Relaxed structures from a DFT study of N on C's site at the Si core of the Lomer edge dislocation in SiC (F-43m)

They can include metastable forms and reference structures, such as a clean host or a free molecule. Learned potentials proposed many of the starting structures, and made any amorphous part.

Carriers that the clean core traps (280 C and 280 Si atoms, charge -2), relaxed in r2SCAN:
560
Lattice="15.3561 -15.482 -1.5404 15.3562 15.482 1.5401 0 0 12.3218" pbc="T T T"
Si 15.315 -13.82 0
C 13.917 -12.652 0
C 16.97 -12.725 0.001
Si 15.751 -9.397 0.001
Si 18.832 -9.443 0.001
Si 12.739 -9.319 0
Si 9.728 -9.208 0
C 20.433 -8.355 0.001
C 14.278 -8.265 0
C 17.316 -8.306 0.001
C 8.186 -8.195 0
C 11.27 -8.208 0
Si 6.649 -5.161 0
Si 9.728 -5.16 0
Si 12.739 -5.07 0
Si 15.738 -4.989 0.001
Si 18.825 -4.952 0.001
Si 21.966 -4.888 0.001
Si 25.115 -4.886 0
C 8.188 -4.176 0
C 5.178 -4.059 0.001
C 11.199 -4.058 -0.001
C 14.168 -3.907 0
C 17.219 -3.862 0.001
C 20.342 -3.794 0.001
C 26.745 -3.791 0
C 23.542 -3.695 0.001
Si 7.04 -1.038 0
Si 9.341 -1.036 -0.001
Si 4.179 -0.676 0.001
Si 12.205 -0.675 -0.001
Si 1.125 -0.582 0
Si 15.255 -0.584 0
Si 18.357 -0.521 0.001
Si 28.731 -0.517 0
Si 21.549 -0.373 0.001
Si 25.533 -0.37 0
C 15.067 -14.905 1.541
Si 14.075 -11.564 1.541
Si 17.126 -11.631 1.541
C 18.761 -10.562 1.542
C 15.665 -10.49 1.541
C 12.677 -10.375 1.54
Si 8.187 -7.183 1.54
Si 11.274 -7.186 1.54
Si 14.29 -7.194 1.541
Si 17.329 -7.191 1.541
Si 20.437 -7.201 1.541
Si 23.542 -7.206 1.54
C 6.64 -6.176 1.54
C 9.735 -6.176 1.54
C 12.779 -6.118 1.54
C 15.79 -6.083 1.541
C 18.869 -6.077 1.541
C 21.989 -6.039 1.541
Si 8.19 -3.173 1.54
Si 5.251 -3.015 1.541
Si 11.129 -3.014 1.54
Si 14.047 -2.819 1.541
Si 17.1 -2.756 1.541
Si 20.256 -2.666 1.542
Si 26.827 -2.667 1.54
Si 23.538 -2.537 1.541
C 6.772 -2.049 1.54
C 9.605 -2.048 1.539
C 3.93 -1.758 1.541
C 12.45 -1.758 1.54
C 15.471 -1.671 1.54
C 18.566 -1.614 1.541
C 28.526 -1.611 1.54
C 21.775 -1.483 1.541
C 25.313 -1.481 1.54
Si 6.238 1.437 1.541
Si 10.145 1.435 1.539
Si 3.05 1.599 1.541
Si 13.328 1.598 1.539
Si 16.414 1.661 1.54
Si 19.433 1.757 1.541
Si 27.649 1.758 1.54
Si 22.251 2.082 1.541
Si 24.831 2.083 1.54
C 8.186 2.409 1.54
C 4.78 2.654 1.542
C 11.596 2.656 1.538
C 14.762 2.759 1.539
C 17.813 2.831 1.539
C 20.699 3.047 1.541
C 26.385 3.047 1.54
C 23.542 3.321 1.541
Si 6.623 5.943 1.541
Si 9.751 5.942 1.539
Si 12.898 6.038 1.539
Si 15.978 6.084 1.539
Si 18.989 6.161 1.54
Si 22 6.273 1.541
C 8.187 7.109 1.54
C 11.297 7.129 1.539
C 14.414 7.179 1.539
C 17.452 7.218 1.54
C 20.459 7.274 1.541
Si 18.994 10.411 1.54
Si 12.904 10.531 1.54
Si 15.995 10.493 1.54
C 14.514 11.623 1.54
C 17.565 11.576 1.54
Si 15.315 -13.82 3.081
C 13.917 -12.652 3.081
C 16.97 -12.725 3.081
Si 15.751 -9.397 3.081
Si 18.832 -9.443 3.082
Si 12.739 -9.319 3.081
Si 9.728 -9.208 3.081
C 20.433 -8.355 3.081
C 14.278 -8.265 3.081
C 17.316 -8.306 3.082
C 8.186 -8.195 3.081
C 11.27 -8.208 3.08
Si 6.649 -5.161 3.081
Si 9.728 -5.16 3.08
Si 12.739 -5.069 3.08
Si 15.738 -4.989 3.081
Si 18.825 -4.952 3.082
Si 21.966 -4.888 3.081
Si 25.115 -4.886 3.08
C 8.188 -4.176 3.08
C 5.178 -4.059 3.081
C 11.199 -4.058 3.08
C 14.168 -3.907 3.081
C 17.219 -3.862 3.081
C 20.342 -3.794 3.082
C 26.745 -3.791 3.08
C 23.542 -3.695 3.081
Si 7.04 -1.038 3.081
Si 9.341 -1.036 3.079
Si 4.178 -0.675 3.081
Si 12.204 -0.675 3.08
Si 1.125 -0.582 3.081
Si 15.255 -0.584 3.081
Si 18.357 -0.521 3.081
Si 28.731 -0.517 3.081
Si 21.549 -0.373 3.081
Si 25.533 -0.37 3.081
C 5.897 0.376 3.082
C 10.482 0.377 3.079
C 2.799 0.515 3.082
C 13.58 0.516 3.079
C 16.666 0.577 3.08
C 19.76 0.673 3.08
C 27.327 0.675 3.081
C 22.723 1.066 3.081
C 24.362 1.068 3.081
Si 8.188 3.58 3.08
Si 4.91 3.763 3.082
Si 11.467 3.763 3.078
Si 14.604 3.851 3.079
Si 17.652 3.915 3.08
Si 20.605 4.096 3.081
Si 26.478 4.099 3.08
Si 23.541 4.285 3.081
C 6.596 4.781 3.081
C 9.777 4.781 3.079
C 12.969 4.922 3.078
C 16.064 4.994 3.079
C 19.051 5.107 3.081
C 22.011 5.269 3.081
C 25.072 5.269 3.081
Si 11.292 8.28 3.08
Si 14.401 8.29 3.079
Si 17.44 8.286 3.08
Si 20.457 8.295 3.081
C 9.741 9.445 3.08
C 12.861 9.408 3.08
C 15.941 9.401 3.08
C 18.952 9.364 3.081
Si 14.632 12.724 3.08
Si 17.689 12.662 3.081
C 16.266 13.812 3.081
C 15.067 -14.905 4.621
Si 14.075 -11.564 4.621
Si 17.126 -11.631 4.622
C 18.761 -10.562 4.622
C 15.665 -10.49 4.622
C 12.677 -10.375 4.621
Si 8.187 -7.183 4.621
Si 11.274 -7.186 4.621
Si 14.29 -7.194 4.621
Si 17.329 -7.191 4.622
Si 20.437 -7.201 4.622
Si 23.542 -7.206 4.621
C 6.64 -6.176 4.621
C 9.735 -6.176 4.621
C 12.779 -6.118 4.621
C 15.79 -6.083 4.621
C 18.869 -6.077 4.622
C 21.989 -6.039 4.621
Si 8.19 -3.173 4.62
Si 5.251 -3.015 4.621
Si 11.129 -3.014 4.62
Si 14.047 -2.819 4.621
Si 17.1 -2.756 4.622
Si 20.256 -2.666 4.622
Si 26.827 -2.667 4.62
Si 23.538 -2.537 4.621
C 6.772 -2.049 4.621
C 9.605 -2.048 4.62
C 3.93 -1.758 4.621
C 12.45 -1.758 4.62
C 15.471 -1.671 4.621
C 18.566 -1.614 4.621
C 28.526 -1.611 4.621
C 21.775 -1.483 4.622
C 25.313 -1.481 4.621
Si 6.238 1.437 4.621
Si 10.145 1.435 4.62
Si 3.05 1.599 4.622
Si 13.328 1.598 4.619
Si 16.414 1.661 4.62
Si 19.433 1.757 4.621
Si 27.649 1.758 4.621
Si 22.251 2.082 4.622
Si 24.831 2.083 4.621
C 8.186 2.409 4.62
C 4.78 2.654 4.622
C 11.596 2.656 4.618
C 14.762 2.759 4.619
C 17.813 2.831 4.62
C 20.699 3.047 4.621
C 26.385 3.047 4.621
C 23.542 3.321 4.621
Si 6.623 5.943 4.621
Si 9.751 5.942 4.62
Si 12.898 6.038 4.619
Si 15.978 6.084 4.62
Si 18.989 6.161 4.621
Si 22 6.273 4.621
C 8.187 7.109 4.62
C 11.297 7.129 4.62
C 14.414 7.179 4.619
C 17.452 7.218 4.621
C 20.459 7.275 4.621
Si 18.994 10.411 4.621
Si 12.904 10.531 4.62
Si 15.995 10.493 4.62
C 14.514 11.623 4.621
C 17.565 11.576 4.621
Si 15.315 -13.819 6.161
C 13.917 -12.652 6.161
C 16.97 -12.725 6.162
Si 15.751 -9.397 6.162
Si 18.832 -9.443 6.162
Si 12.739 -9.319 6.161
Si 9.728 -9.208 6.161
C 20.433 -8.355 6.162
C 14.278 -8.265 6.161
C 17.316 -8.306 6.162
C 8.186 -8.195 6.161
C 11.27 -8.208 6.161
Si 6.649 -5.161 6.161
Si 9.728 -5.16 6.161
Si 12.739 -5.07 6.161
Si 15.738 -4.989 6.162
Si 18.825 -4.952 6.162
Si 21.966 -4.888 6.162
Si 25.115 -4.886 6.161
C 8.188 -4.176 6.161
C 5.178 -4.059 6.161
C 11.199 -4.058 6.16
C 14.168 -3.907 6.161
C 17.219 -3.862 6.162
C 20.342 -3.794 6.162
C 26.745 -3.791 6.161
C 23.542 -3.695 6.161
Si 7.04 -1.038 6.161
Si 9.34 -1.036 6.16
Si 4.179 -0.676 6.162
Si 12.205 -0.675 6.16
Si 1.125 -0.582 6.161
Si 15.255 -0.584 6.161
Si 18.357 -0.521 6.162
Si 28.731 -0.517 6.161
Si 21.549 -0.373 6.162
Si 25.533 -0.37 6.161
C 5.898 0.376 6.162
C 10.482 0.377 6.159
C 2.799 0.515 6.162
C 13.58 0.516 6.159
C 16.666 0.577 6.16
C 19.76 0.673 6.161
C 27.327 0.675 6.161
C 22.723 1.066 6.162
C 24.362 1.068 6.161
Si 8.188 3.581 6.16
Si 4.91 3.763 6.162
Si 11.467 3.764 6.159
Si 14.604 3.851 6.159
Si 17.652 3.915 6.16
Si 20.605 4.096 6.162
Si 26.478 4.099 6.161
Si 23.541 4.285 6.161
C 6.596 4.782 6.161
C 9.777 4.781 6.16
C 12.969 4.923 6.159
C 16.064 4.994 6.16
C 19.051 5.107 6.161
C 22.011 5.269 6.161
C 25.072 5.269 6.161
Si 11.292 8.28 6.16
Si 14.401 8.29 6.16
Si 17.44 8.286 6.161
Si 20.457 8.295 6.161
C 9.741 9.445 6.161
C 12.861 9.408 6.16
C 15.941 9.401 6.161
C 18.952 9.364 6.161
Si 14.632 12.724 6.161
Si 17.689 12.662 6.161
C 16.266 13.812 6.161
C 15.067 -14.905 7.702
Si 14.075 -11.564 7.702
Si 17.126 -11.631 7.702
C 18.761 -10.562 7.703
C 15.665 -10.49 7.702
C 12.677 -10.375 7.701
Si 8.187 -7.183 7.701
Si 11.274 -7.186 7.701
Si 14.29 -7.194 7.701
Si 17.329 -7.191 7.702
Si 20.437 -7.201 7.702
Si 23.542 -7.206 7.701
C 6.64 -6.176 7.701
C 9.735 -6.176 7.701
C 12.779 -6.118 7.701
C 15.79 -6.084 7.702
C 18.869 -6.077 7.702
C 21.989 -6.039 7.702
Si 8.19 -3.173 7.701
Si 5.25 -3.015 7.702
Si 11.129 -3.014 7.701
Si 14.047 -2.819 7.702
Si 17.1 -2.756 7.702
Si 20.256 -2.666 7.703
Si 26.827 -2.667 7.701
Si 23.538 -2.537 7.702
C 6.772 -2.049 7.701
C 9.605 -2.048 7.7
C 3.93 -1.758 7.702
C 12.45 -1.759 7.7
C 15.471 -1.671 7.701
C 18.566 -1.614 7.702
C 28.526 -1.611 7.701
C 21.775 -1.483 7.702
C 25.313 -1.481 7.701
Si 6.239 1.437 7.702
Si 10.145 1.435 7.7
Si 3.05 1.599 7.702
Si 13.328 1.598 7.7
Si 16.414 1.662 7.701
Si 19.433 1.757 7.701
Si 27.649 1.758 7.701
Si 22.251 2.082 7.702
Si 24.831 2.083 7.701
C 8.186 2.409 7.701
C 4.781 2.654 7.702
C 11.597 2.656 7.699
C 14.762 2.759 7.699
C 17.813 2.831 7.7
C 20.699 3.047 7.702
C 26.385 3.047 7.701
C 23.542 3.321 7.702
Si 6.623 5.943 7.702
Si 9.751 5.942 7.7
Si 12.898 6.038 7.7
Si 15.978 6.084 7.7
Si 18.989 6.161 7.701
Si 22 6.273 7.702
C 8.187 7.109 7.701
C 11.297 7.129 7.7
C 14.414 7.179 7.7
C 17.452 7.218 7.701
C 20.459 7.274 7.701
Si 18.994 10.411 7.701
Si 12.904 10.531 7.701
Si 15.995 10.493 7.701
C 14.514 11.623 7.701
C 17.565 11.576 7.701
Si 15.315 -13.819 9.242
C 13.917 -12.652 9.242
C 16.97 -12.725 9.242
Si 15.751 -9.397 9.242
Si 18.832 -9.443 9.243
Si 12.739 -9.319 9.241
Si 9.728 -9.208 9.241
C 20.433 -8.355 9.242
C 14.278 -8.265 9.242
C 17.316 -8.306 9.242
C 8.186 -8.195 9.242
C 11.27 -8.208 9.241
Si 6.649 -5.161 9.242
Si 9.728 -5.16 9.241
Si 12.739 -5.07 9.241
Si 15.738 -4.989 9.242
Si 18.825 -4.952 9.243
Si 21.966 -4.888 9.242
Si 25.115 -4.886 9.241
C 8.188 -4.177 9.241
C 5.177 -4.059 9.242
C 11.199 -4.058 9.241
C 14.168 -3.907 9.242
C 17.219 -3.862 9.242
C 20.342 -3.794 9.242
C 26.745 -3.791 9.241
C 23.542 -3.695 9.242
Si 7.04 -1.038 9.242
Si 9.34 -1.036 9.24
Si 4.179 -0.675 9.242
Si 12.204 -0.675 9.241
Si 1.125 -0.582 9.242
Si 15.255 -0.584 9.241
Si 18.357 -0.521 9.242
Si 28.731 -0.517 9.241
Si 21.549 -0.373 9.242
Si 25.533 -0.37 9.242
C 5.897 0.377 9.242
C 10.482 0.377 9.24
C 2.799 0.515 9.243
C 13.58 0.516 9.239
C 16.666 0.577 9.241
C 19.76 0.673 9.241
C 27.327 0.675 9.242
C 22.723 1.066 9.242
C 24.362 1.068 9.242
Si 8.188 3.581 9.241
Si 4.91 3.763 9.243
Si 11.467 3.764 9.239
Si 14.604 3.851 9.24
Si 17.652 3.915 9.241
Si 20.605 4.097 9.242
Si 26.478 4.099 9.241
Si 23.541 4.285 9.242
C 6.596 4.782 9.242
C 9.777 4.781 9.24
C 12.969 4.923 9.239
C 16.064 4.994 9.24
C 19.051 5.107 9.242
C 22.011 5.269 9.242
C 25.072 5.269 9.241
Si 11.292 8.28 9.241
Si 14.401 8.29 9.24
Si 17.44 8.286 9.241
Si 20.456 8.295 9.242
C 9.741 9.445 9.241
C 12.861 9.408 9.241
C 15.941 9.401 9.241
C 18.952 9.364 9.242
Si 14.632 12.724 9.241
Si 17.689 12.662 9.242
C 16.266 13.812 9.242
C 15.067 -14.905 10.782
Si 14.075 -11.564 10.782
Si 17.126 -11.631 10.783
C 18.761 -10.562 10.783
C 15.665 -10.49 10.783
C 12.677 -10.375 10.782
Si 8.187 -7.183 10.782
Si 11.274 -7.186 10.781
Si 14.29 -7.194 10.782
Si 17.329 -7.191 10.783
Si 20.437 -7.201 10.783
Si 23.542 -7.206 10.782
C 6.64 -6.176 10.782
C 9.735 -6.176 10.781
C 12.779 -6.118 10.781
C 15.79 -6.084 10.782
C 18.869 -6.077 10.783
C 21.989 -6.039 10.782
Si 8.19 -3.173 10.781
Si 5.25 -3.015 10.782
Si 11.129 -3.014 10.781
Si 14.047 -2.819 10.782
Si 17.1 -2.756 10.783
Si 20.256 -2.666 10.783
Si 26.827 -2.667 10.781
Si 23.538 -2.537 10.782
C 6.772 -2.049 10.782
C 9.605 -2.048 10.781
C 3.93 -1.758 10.782
C 12.45 -1.759 10.781
C 15.471 -1.671 10.782
C 18.566 -1.614 10.782
C 28.526 -1.611 10.782
C 21.775 -1.483 10.783
C 25.313 -1.481 10.782
Si 6.239 1.437 10.782
Si 10.145 1.435 10.78
Si 3.05 1.599 10.783
Si 13.328 1.598 10.78
Si 16.414 1.662 10.781
Si 19.433 1.757 10.782
Si 27.649 1.758 10.782
Si 22.251 2.082 10.783
Si 24.831 2.083 10.782
C 8.186 2.409 10.781
C 4.78 2.654 10.783
C 11.596 2.656 10.779
C 14.762 2.759 10.78
C 17.813 2.831 10.781
C 20.699 3.047 10.782
C 26.385 3.048 10.781
C 23.542 3.321 10.782
Si 6.623 5.943 10.782
Si 9.751 5.942 10.781
Si 12.898 6.038 10.78
Si 15.978 6.084 10.781
Si 18.989 6.161 10.782
Si 22 6.273 10.782
C 8.187 7.109 10.781
C 11.297 7.129 10.781
C 14.414 7.179 10.78
C 17.452 7.218 10.781
C 20.459 7.274 10.782
Si 18.994 10.41 10.782
Si 12.904 10.531 10.781
Si 15.995 10.493 10.781
C 14.514 11.623 10.782
C 17.565 11.576 10.782
C 5.898 0.376 12.323
C 10.482 0.377 12.32
C 2.799 0.515 12.323
C 13.58 0.516 12.32
C 16.666 0.577 12.321
C 19.76 0.674 12.322
C 27.327 0.675 12.322
C 22.723 1.066 12.323
C 24.362 1.068 12.322
Si 8.188 3.581 12.322
Si 4.91 3.763 12.323
Si 11.467 3.764 12.32
Si 14.604 3.851 12.32
Si 17.652 3.915 12.321
Si 20.605 4.096 12.322
Si 26.478 4.099 12.322
Si 23.541 4.285 12.322
C 6.596 4.782 12.322
C 9.777 4.781 12.32
C 12.969 4.923 12.32
C 16.064 4.994 12.321
C 19.051 5.107 12.322
C 22.011 5.269 12.322
C 25.072 5.269 12.322
Si 11.292 8.28 12.321
Si 14.401 8.29 12.321
Si 17.44 8.286 12.322
Si 20.457 8.295 12.322
C 9.741 9.445 12.322
C 12.861 9.408 12.321
C 15.941 9.401 12.322
C 18.952 9.364 12.322
Si 14.632 12.724 12.322
Si 17.689 12.662 12.322
C 16.266 13.812 12.322
